Relaxed structures: Cmcm YSi(001) on P21/c Co2Al9(101)

6 cells of YSi(001) on 2 of Co2Al9(101), with [010] along [10-1]; the film is strained by +3.3% and −3.1% in the plane and +0.5% along its normal. The learned potential PET-MAD placed the film on the substrate, for up to three pairs of terminations. DFT then relaxed up to 6 Å on each side of the interface, with the rest of the substrate held and the rest of the film rigid, and the same atoms of each slab alone.

The interface (90 Al, 20 Co, 36 Si and 36 Y atoms), relaxed in r2SCAN+rVV10:
182
Lattice="0 10.8744 0 -12.4311 0 0 0 0 35.84" pbc="T T F"
Al -7.584 1.324 6.763
Al -1.368 1.324 6.763
Al -6.281 9.788 7.06
Al -0.065 9.788 7.06
Al -8.436 4.663 7.198
Al -2.22 4.663 7.198
Al -9.964 2.507 7.375
Al -3.748 2.507 7.375
Al -6.95 7.218 7.455
Al -0.734 7.218 7.455
Al -9.7 10.711 7.672
Al -3.484 10.711 7.672
Al -10.98 5.437 7.762
Al -4.764 5.437 7.762
Al -10.427 8.107 7.9
Al -4.211 8.107 7.9
Co -11.76 0.978 7.998
Co -5.544 0.978 7.998
Al -6.241 3.159 8.306
Al -0.025 3.159 8.306
Co -6.906 5.305 8.892
Co -0.691 5.305 8.892
Al -8.11 9.018 9.081
Al -1.894 9.018 9.081
Al -7.503 0.925 9.433
Al -1.287 0.925 9.433
Al -9.019 6.371 9.402
Al -2.804 6.371 9.402
Al -8.603 3.607 9.743
Al -2.388 3.607 9.743
Al -11.719 9.982 9.686
Al -5.504 9.982 9.686
Al -10.693 1.842 10.011
Al -4.477 1.842 10.011
Al -12.158 7.277 10.068
Al -5.942 7.277 10.068
Al -11.249 4.595 10.35
Al -5.034 4.595 10.35
Co -10.033 8.317 10.4
Co -3.817 8.317 10.4
Al -9.331 10.497 10.929
Al -3.115 10.497 10.929
Co -8.6 1.802 11.362
Co -2.385 1.802 11.362
Al -7.398 5.446 11.4
Al -1.183 5.446 11.4
Al -6.454 2.812 11.731
Al -0.238 2.812 11.731
Al -8.012 8.251 11.749
Al -1.796 8.251 11.749
Al -10.029 6.459 12.012
Al -3.813 6.459 12.012
Al -6.921 0.148 12.089
Al -0.706 0.148 12.089
Al -9.553 3.782 12.414
Al -3.337 3.782 12.414
Al -11.118 9.218 12.373
Al -4.902 9.218 12.373
Al -4.278 1.16 12.744
Al -10.48 1.268 12.725
Co -11.718 4.776 12.75
Co -5.475 4.799 12.746
Al -12.41 6.936 13.316
Al -6.197 6.95 13.345
Co -0.681 9.113 13.693
Co -6.935 9.163 13.68
Al -1.94 1.984 13.815
Al -8.197 2.076 13.965
Al -9.052 10.243 14.036
Al -1.439 4.826 14.06
Al -2.762 10.235 14.098
Al -7.568 4.707 14.164
Al -12.111 0.238 14.409
Al -5.396 3.031 14.414
Al -2.436 7.555 14.414
Al -11.816 2.983 14.531
Al -8.588 7.509 14.549
Al -10.369 5.506 14.55
Al -6.01 0.333 14.655
Al -4.243 5.625 14.674
Al -11.139 8.543 15.031
Al -4.956 8.553 15.086
Co -3.804 1.296 15.182
Co -10.166 1.33 15.367
Al -2.168 3.275 16.126
Co -2.229 5.851 16.133
Al -7.289 9.316 16.148
Co -8.507 5.622 16.2
Al -1.042 8.9 16.203
Al -9.829 3.54 16.341
Al -6.311 6.637 16.42
Al -7.977 1.272 16.626
Al -0.06 4.896 16.566
Al -9.746 10.148 16.642
Al -3.392 10.231 16.643
Al -6.965 3.856 16.711
Al -10.481 6.759 16.814
Al -12.154 0.269 16.9
Al -4.604 2.549 16.997
Co -12.278 2.616 17.197
Al -4.197 5.182 17.242
Al -5.721 0.186 17.307
Al -3.271 7.66 17.411
Co -5.414 8.73 17.452
Co -11.434 8.824 17.451
Al -2.076 1.387 18.083
Al -0.421 6.999 18.066
Al -10.294 1.572 18.183
Al -8.265 6.781 18.285
Co -6.4 2.093 18.405
Y -2.026 4.472 19.165
Y -10.475 4.584 19.206
Y -8.197 10.048 19.224
Si -10.465 7.807 19.294
Si -6.126 7.736 19.378
Si -4.319 2.163 19.498
Si -0.024 2.2 19.46
Si -8.313 2.292 19.49
Y -6.236 4.614 19.506
Y -0.171 9.959 19.535
Y -4.111 9.955 19.597
Si -2.188 7.616 19.705
Y -2.136 1.467 21.328
Si -0.037 3.841 21.331
Y -8.356 6.95 21.274
Y -10.377 1.47 21.373
Y -6.306 1.467 21.404
Si -4.138 3.78 21.364
Si -8.4 3.864 21.375
Y -0.014 6.852 21.378
Si -6.284 9.218 21.41
Si -10.375 9.262 21.368
Y -4.212 6.84 21.473
Si -2.114 9.179 21.523
Si -4.191 2.192 23.349
Si -0.047 2.181 23.314
Y -6.274 4.531 23.308
Y -2.108 4.527 23.335
Y -10.418 4.559 23.337
Si -10.394 7.632 23.329
Si -6.293 7.617 23.348
Y -8.347 9.984 23.346
Y -0.021 9.981 23.349
Si -8.355 2.213 23.367
Si -2.112 7.589 23.399
Y -4.212 9.973 23.37
Y -10.411 1.472 25.288
Y -6.267 1.472 25.288
Y -2.123 1.472 25.288
Si -8.34 3.795 25.276
Si -4.196 3.795 25.276
Si -0.052 3.795 25.276
Y -8.339 6.909 25.288
Y -4.195 6.909 25.288
Y -0.052 6.909 25.288
Si -10.412 9.232 25.276
Si -6.268 9.232 25.276
Si -2.124 9.232 25.276
Si -8.339 2.225 27.213
Si -4.195 2.225 27.213
Si -0.051 2.225 27.213
Si -10.411 7.663 27.213
Si -6.267 7.663 27.213
Si -2.123 7.663 27.213
Y -10.412 4.572 27.252
Y -6.268 4.572 27.252
Y -2.124 4.572 27.252
Y -8.34 10.009 27.252
Y -4.196 10.009 27.252
Y -0.052 10.009 27.252
Y -10.413 1.569 29.14
Y -6.269 1.569 29.14
Y -2.125 1.569 29.14
Y -8.341 7.007 29.14
Y -4.197 7.007 29.14
Y -0.054 7.007 29.14
Si -8.343 3.639 29.164
Si -4.199 3.639 29.164
Si -0.056 3.639 29.164
Si -10.415 9.077 29.164
Si -6.271 9.077 29.164
Si -2.127 9.077 29.164

The strained slab of Cmcm YSi(001) alone (36 Si and 36 Y atoms), relaxed in r2SCAN+rVV10:
72
Lattice="0 10.8744 0 -12.4311 0 0 0 0 23.04" pbc="T T F"
Si -8.355 2.346 6.654
Si -4.212 2.345 6.655
Si -0.068 2.344 6.655
Y -10.427 4.435 6.68
Y -6.283 4.437 6.68
Y -2.139 4.434 6.679
Si -10.428 7.782 6.654
Si -6.283 7.781 6.654
Si -2.139 7.783 6.654
Y -8.355 9.871 6.679
Y -4.211 9.873 6.679
Y -0.068 9.876 6.681
Y -10.426 1.436 8.576
Y -6.284 1.437 8.576
Y -2.14 1.436 8.577
Si -8.355 3.746 8.608
Si -4.211 3.746 8.608
Si -0.068 3.745 8.608
Y -8.355 6.874 8.576
Y -4.211 6.874 8.576
Y -0.068 6.874 8.576
Si -10.427 9.183 8.608
Si -6.283 9.183 8.608
Si -2.139 9.184 8.608
Si -8.355 2.143 10.576
Si -4.211 2.143 10.576
Si -0.068 2.143 10.576
Y -10.427 4.515 10.557
Y -6.283 4.515 10.557
Y -2.139 4.515 10.557
Si -10.427 7.58 10.576
Si -6.283 7.581 10.576
Si -2.139 7.581 10.576
Y -8.355 9.952 10.557
Y -4.212 9.952 10.557
Y -0.068 9.952 10.557
Y -10.427 1.443 12.509
Y -6.283 1.443 12.509
Y -2.139 1.443 12.509
Si -8.355 3.767 12.497
Si -4.212 3.767 12.497
Si -0.068 3.767 12.497
Y -8.355 6.881 12.509
Y -4.211 6.881 12.509
Y -0.067 6.881 12.509
Si -10.427 9.204 12.497
Si -6.284 9.204 12.497
Si -2.14 9.204 12.497
Si -8.355 2.197 14.434
Si -4.211 2.197 14.434
Si -0.067 2.197 14.434
Si -10.426 7.634 14.434
Si -6.283 7.634 14.434
Si -2.139 7.634 14.434
Y -10.427 4.543 14.473
Y -6.284 4.543 14.473
Y -2.14 4.543 14.473
Y -8.355 9.981 14.473
Y -4.212 9.981 14.473
Y -0.068 9.981 14.473
Y -10.429 1.541 16.361
Y -6.285 1.541 16.361
Y -2.141 1.541 16.361
Si -8.359 3.611 16.385
Si -4.215 3.611 16.385
Si -0.071 3.611 16.385
Y -8.357 6.979 16.361
Y -4.213 6.979 16.361
Y -0.069 6.979 16.361
Si -10.431 9.049 16.385
Si -6.287 9.049 16.385
Si -2.143 9.049 16.385

The interface (90 Al, 20 Co, 36 Si and 36 Y atoms), relaxed in r2SCAN+rVV10:
182
Lattice="0 10.8744 0 -12.4311 0 0 0 0 35.84" pbc="T T F"
Co -8.288 9.183 6.803
Co -2.072 9.183 6.803
Al -7.622 0.814 6.871
Al -1.407 0.814 6.871
Al -12.252 9.65 7.072
Al -6.036 9.65 7.072
Al -8.586 4.721 7.278
Al -2.37 4.721 7.278
Al -7.154 7.177 7.368
Al -0.938 7.177 7.368
Al -9.912 2.448 7.479
Al -3.696 2.448 7.479
Al -11.094 5.455 7.793
Al -4.878 5.455 7.793
Al -10.181 7.995 7.769
Al -3.965 7.995 7.769
Al -9.813 10.661 7.762
Al -3.597 10.661 7.762
Co -11.766 0.958 8.092
Co -5.551 0.958 8.092
Al -6.319 3.128 8.181
Al -0.103 3.128 8.181
Co -6.957 5.282 8.899
Co -0.741 5.282 8.899
Al -8.033 9.057 9.109
Al -1.817 9.057 9.109
Al -9.057 6.321 9.517
Al -2.841 6.321 9.517
Al -7.407 0.991 9.579
Al -1.191 0.991 9.579
Al -8.595 3.596 9.805
Al -2.379 3.596 9.805
Al -11.7 9.958 9.759
Al -5.484 9.958 9.759
Al -12.137 7.285 9.96
Al -5.922 7.285 9.96
Al -10.717 1.868 10.074
Al -4.501 1.868 10.074
Al -11.276 4.578 10.372
Al -5.06 4.578 10.372
Co -10.003 8.313 10.422
Co -3.787 8.313 10.422
Al -9.321 10.508 10.935
Al -3.106 10.508 10.935
Co -8.605 1.813 11.429
Co -2.39 1.813 11.429
Al -7.372 5.47 11.438
Al -1.157 5.47 11.438
Al -6.459 2.819 11.801
Al -0.243 2.819 11.801
Al -7.999 8.249 11.774
Al -1.784 8.249 11.774
Al -6.921 0.148 12.138
Al -0.706 0.148 12.138
Al -10.029 6.459 12.06
Al -3.813 6.459 12.06
Al -9.558 3.796 12.449
Al -3.337 3.808 12.433
Al -11.118 9.218 12.421
Al -4.902 9.218 12.421
Al -10.512 1.172 12.785
Al -4.285 1.155 12.761
Co -11.706 4.815 12.818
Co -5.495 4.806 12.823
Al -12.41 6.988 13.29
Al -6.217 6.976 13.326
Co -6.956 9.17 13.689
Co -0.706 9.168 13.713
Al -1.899 2.025 13.841
Al -8.169 2.008 13.898
Al -9.099 10.224 14.118
Al -7.587 4.729 14.194
Al -1.336 4.834 14.19
Al -2.85 10.229 14.2
Al -11.696 2.998 14.411
Al -5.405 3.03 14.396
Al -8.688 7.5 14.491
Al -2.383 7.561 14.492
Al -5.985 0.366 14.749
Al -4.32 5.691 14.708
Al -12.168 0.262 14.779
Al -10.631 5.653 14.823
Al -11.242 8.496 15.12
Al -4.987 8.596 15.083
Co -3.801 1.384 15.185
Co -10.082 1.312 15.332
Al -9.367 3.434 15.902
Al -2.683 3.454 15.973
Al -7.321 9.307 16.021
Co -8.614 5.634 16.176
Co -2.432 5.782 16.163
Al -1.104 9.28 16.189
Al -6.486 6.7 16.33
Al -1.82 0.95 16.391
Al -0.256 6.655 16.549
Al -7.822 1.21 16.568
Al -9.929 10.204 16.717
Al -4.977 2.359 16.965
Al -11.94 2.476 17.001
Al -3.264 7.96 17.033
Al -4.294 10.608 17.013
Al -6.999 4.098 17.152
Al -9.892 7.305 17.167
Al -4.477 5.212 17.321
Co -5.574 8.623 17.461
Co -11.718 8.666 17.664
Al -12.227 10.868 17.93
Al -9.737 4.779 18.214
Al -1.64 4.816 18.205
Al -7.643 10.002 18.387
Si -1.489 9.039 19.026
Y -9.764 1.51 19.12
Y -7.599 6.889 19.244
Si -9.87 9.064 19.241
Y -1.642 1.684 19.333
Si -11.898 3.787 19.292
Si -3.755 3.749 19.375
Y -5.859 1.4 19.496
Si -7.772 3.8 19.542
Y -11.906 6.751 19.567
Y -3.642 6.883 19.615
Si -5.576 9.21 19.589
Y -11.926 9.992 21.142
Si -11.884 2.166 21.252
Si -3.671 2.21 21.341
Y -9.844 4.564 21.339
Y -1.578 4.55 21.326
Si -9.791 7.648 21.339
Y -3.525 10.047 21.337
Si -7.842 2.242 21.389
Y -5.707 4.596 21.408
Si -5.74 7.646 21.433
Si -1.52 7.693 21.363
Y -7.833 9.992 21.371
Y -9.88 1.491 23.287
Y -5.71 1.502 23.301
Y -1.537 1.51 23.258
Si -11.918 3.853 23.288
Si -7.787 3.863 23.336
Si -3.632 3.856 23.322
Y -11.901 6.933 23.28
Y -7.792 6.932 23.339
Y -3.611 6.945 23.309
Si -9.884 9.29 23.282
Si -5.695 9.306 23.307
Si -1.519 9.308 23.287
Si -11.919 2.259 25.229
Si -7.775 2.259 25.229
Si -3.632 2.259 25.229
Y -9.846 4.582 25.241
Y -5.703 4.582 25.241
Y -1.559 4.582 25.241
Si -9.847 7.696 25.229
Si -5.703 7.696 25.229
Si -1.56 7.696 25.229
Y -11.918 10.02 25.241
Y -7.774 10.02 25.241
Y -3.631 10.02 25.241
Y -9.847 1.482 27.205
Y -5.703 1.482 27.205
Y -1.56 1.482 27.205
Si -11.918 3.829 27.166
Si -7.774 3.829 27.166
Si -3.631 3.829 27.166
Y -11.919 6.92 27.205
Y -7.775 6.92 27.205
Y -3.631 6.92 27.205
Si -9.846 9.266 27.166
Si -5.702 9.266 27.166
Si -1.559 9.266 27.166
Si -11.922 2.415 29.118
Si -7.779 2.415 29.118
Si -3.635 2.415 29.118
Y -9.848 4.484 29.093
Y -5.705 4.484 29.093
Y -1.561 4.484 29.093
Si -9.85 7.852 29.118
Si -5.707 7.852 29.118
Si -1.563 7.852 29.118
Y -11.92 9.922 29.093
Y -7.776 9.922 29.093
Y -3.633 9.922 29.093

The interface (90 Al, 20 Co, 36 Si and 36 Y atoms), relaxed in r2SCAN+rVV10:
182
Lattice="0 10.8744 0 -12.4311 0 0 0 0 35.84" pbc="T T F"
Al -9.249 6.687 6.561
Al -3.034 6.687 6.561
Al -7.58 1.515 7.248
Al -1.365 1.515 7.248
Co -8.516 8.801 7.197
Co -2.301 8.801 7.197
Al -6.464 9.898 7.508
Al -0.249 9.898 7.508
Al -8.249 4.458 7.576
Al -2.034 4.458 7.576
Al -10.027 2.504 7.849
Al -3.811 2.504 7.849
Al -6.899 7.193 7.86
Al -0.683 7.193 7.86
Al -9.709 10.743 7.905
Al -3.493 10.743 7.905
Al -10.994 5.347 8.163
Al -4.778 5.347 8.163
Al -10.499 8.16 8.371
Al -4.284 8.16 8.371
Co -11.763 0.966 8.473
Co -5.547 0.966 8.473
Al -12.407 3.145 8.915
Al -6.192 3.145 8.915
Co -6.909 5.295 9.391
Co -0.693 5.295 9.391
Al -8.152 9.018 9.508
Al -1.937 9.018 9.508
Al -9.038 6.347 9.807
Al -2.822 6.347 9.807
Al -7.507 0.929 9.903
Al -1.291 0.929 9.903
Al -11.715 9.979 10.129
Al -5.5 9.979 10.129
Al -8.618 3.621 10.207
Al -2.403 3.621 10.207
Al -10.672 1.819 10.487
Al -4.456 1.819 10.487
Al -12.176 7.292 10.501
Al -5.961 7.292 10.501
Al -11.225 4.643 10.822
Al -5.009 4.643 10.822
Co -10.038 8.3 10.866
Co -3.823 8.3 10.866
Al -9.329 10.492 11.362
Al -3.114 10.492 11.362
Co -8.6 1.807 11.828
Co -2.385 1.807 11.828
Al -7.401 5.457 11.858
Al -1.186 5.457 11.858
Al -6.445 2.825 12.15
Al -0.23 2.825 12.15
Al -8.01 8.263 12.191
Al -1.795 8.263 12.191
Al -10.029 6.459 12.474
Al -3.813 6.459 12.474
Al -6.921 0.148 12.552
Al -0.706 0.148 12.552
Al -11.14 9.207 12.842
Al -9.555 3.804 12.892
Al -3.321 3.783 12.892
Al -4.882 9.221 12.861
Al -10.545 1.149 13.132
Al -4.257 1.145 13.201
Co -11.72 4.817 13.218
Co -5.486 4.802 13.265
Al -6.21 7.01 13.651
Al -0.035 7.002 13.732
Al -8.111 1.974 14.146
Co -6.937 9.18 14.177
Co -0.743 9.191 14.21
Al -1.9 1.956 14.283
Al -1.359 4.78 14.576
Al -7.491 4.858 14.637
Al -9.085 10.204 14.559
Al -2.856 10.208 14.664
Al -5.524 2.924 14.792
Al -11.729 3 14.796
Al -8.562 7.554 14.978
Al -5.924 0.236 15.126
Al -10.583 5.769 15.125
Al -2.4 7.588 15.101
Al -12.213 0.321 15.242
Al -4.386 5.741 15.199
Co -10.059 1.347 15.457
Al -11.207 8.58 15.538
Al -5.11 8.466 15.581
Co -3.85 1.294 15.746
Al -9.261 3.501 15.918
Al -3.155 3.47 16.025
Co -8.664 5.63 16.618
Co -2.414 5.592 16.606
Al -8.05 1.254 16.663
Al -0.217 6.722 16.799
Al -7.324 9.521 16.822
Al -1.065 9.472 16.948
Al -6.674 6.791 17.002
Al -1.715 1.284 17.106
Al -3.977 10.167 17.175
Al -0.767 4.045 17.349
Al -10.171 10.475 17.262
Al -5.526 1.907 17.371
Al -11.171 2.173 17.362
Al -9.392 7.785 17.528
Al -10.743 4.88 17.633
Al -3.746 7.217 17.577
Co -11.552 8.605 17.909
Al -7.806 4.02 18.265
Co -5.576 8.603 18.263
Al -3.525 4.367 18.523
Y -7.641 0.709 19.503
Si -9.905 3.031 19.522
Si -7.633 8.466 19.455
Y -12.132 0.532 19.552
Y -3.648 0.858 19.627
Si -1.586 3.036 19.632
Si -5.656 3.145 19.584
Y -1.501 6.344 19.578
Si -3.622 8.63 19.642
Y -5.711 6.163 19.805
Y -9.77 6.258 19.893
Si -12.015 8.494 19.972
Si -9.856 1.458 21.456
Y -11.915 3.838 21.524
Y -7.8 3.797 21.518
Y -9.764 9.323 21.535
Y -5.708 9.304 21.544
Si -5.71 1.479 21.593
Si -1.585 1.531 21.601
Y -3.615 3.885 21.579
Si -3.618 7 21.627
Si -11.925 6.896 21.705
Si -7.726 6.997 21.651
Y -1.654 9.322 21.691
Y -11.903 0.78 23.502
Y -7.793 0.786 23.523
Si -9.859 3.138 23.532
Si -5.716 3.147 23.536
Y -3.653 0.797 23.553
Si -1.553 3.15 23.556
Y -9.822 6.205 23.572
Y -5.696 6.207 23.556
Y -1.582 6.202 23.575
Si -11.915 8.549 23.567
Si -7.768 8.587 23.57
Si -3.665 8.553 23.578
Si -9.852 1.525 25.48
Si -5.708 1.525 25.48
Si -1.565 1.525 25.48
Y -11.923 3.849 25.492
Y -7.779 3.849 25.492
Y -3.636 3.849 25.492
Si -11.924 6.962 25.48
Si -7.78 6.962 25.48
Si -3.636 6.962 25.48
Y -9.851 9.286 25.492
Y -5.708 9.286 25.492
Y -1.564 9.286 25.492
Si -9.851 3.095 27.417
Si -5.708 3.095 27.417
Si -1.564 3.095 27.417
Si -11.923 8.532 27.417
Si -7.779 8.532 27.417
Si -3.636 8.532 27.417
Y -11.924 0.749 27.456
Y -7.78 0.749 27.456
Y -3.636 0.749 27.456
Y -9.852 6.186 27.456
Y -5.708 6.186 27.456
Y -1.565 6.186 27.456
Y -11.925 3.751 29.345
Y -7.781 3.751 29.345
Y -3.638 3.751 29.345
Y -9.853 9.188 29.345
Y -5.71 9.188 29.345
Y -1.566 9.188 29.345
Si -9.855 1.681 29.369
Si -5.712 1.681 29.369
Si -1.568 1.681 29.369
Si -11.927 7.118 29.369
Si -7.784 7.118 29.369
Si -3.64 7.118 29.369
